Relaxed crystal structures

NaYCu2O4 (I4/mmm), relaxed in r2SCAN+U:
{"group": "I4/mmm", "cell": {"a": 5.411, "c": 6.084}, "sites": [["Y", "2a", 0, 0, 0], ["Na", "2b", 0, 0, 0.5], ["Cu", "4d", 0, 0.5, 0.25], ["O", "8f", 0.25, 0.25, 0.25]]}

CuNiO2 (Cmmm), relaxed in r2SCAN+U:
{"group": "Cmmm", "cell": {"a": 4.052, "b": 4.485, "c": 4.113}, "sites": [["Cu", "2a", 0, 0, 0], ["Ni", "2c", 0.5, 0, 0.5], ["O", "2b", 0.5, 0, 0], ["O", "2d", 0, 0, 0.5]]}

Ca2Cu3O4Cl2 (I4/mmm), relaxed in r2SCAN+U:
{"group": "I4/mmm", "cell": {"a": 5.396, "c": 11.965}, "sites": [["Ca", "4e", 0, 0, 0.3671], ["Cu", "4c", 0, 0.5, 0], ["Cu", "2a", 0, 0, 0], ["O", "8h", 0.2563, 0.2563, 0], ["Cl", "4d", 0, 0.5, 0.25]]}

LiLaCu2O4 (I4/mmm), relaxed in r2SCAN+U:
{"group": "I4/mmm", "cell": {"a": 5.477, "c": 6.396}, "sites": [["La", "2a", 0, 0, 0], ["Li", "2b", 0, 0, 0.5], ["Cu", "4d", 0, 0.5, 0.25], ["O", "8f", 0.25, 0.25, 0.25]]}

CaCuO2 (Cmcm), relaxed in r2SCAN+U:
{"group": "Cmcm", "cell": {"a": 3.209, "b": 31.295, "c": 3.838}, "sites": [["Ca", "4c", 0, 0.2109, 0.25], ["Ca", "4c", 0, 0.0913, 0.25], ["Cu", "4c", 0, 0.4691, 0.25], ["Cu", "4c", 0, 0.3462, 0.25], ["O", "4c", 0, 0.5307, 0.25], ["O", "4c", 0, 0.4079, 0.25], ["O", "4c", 0, 0.6528, 0.25], ["O", "4c", 0, 0.2844, 0.25]]}
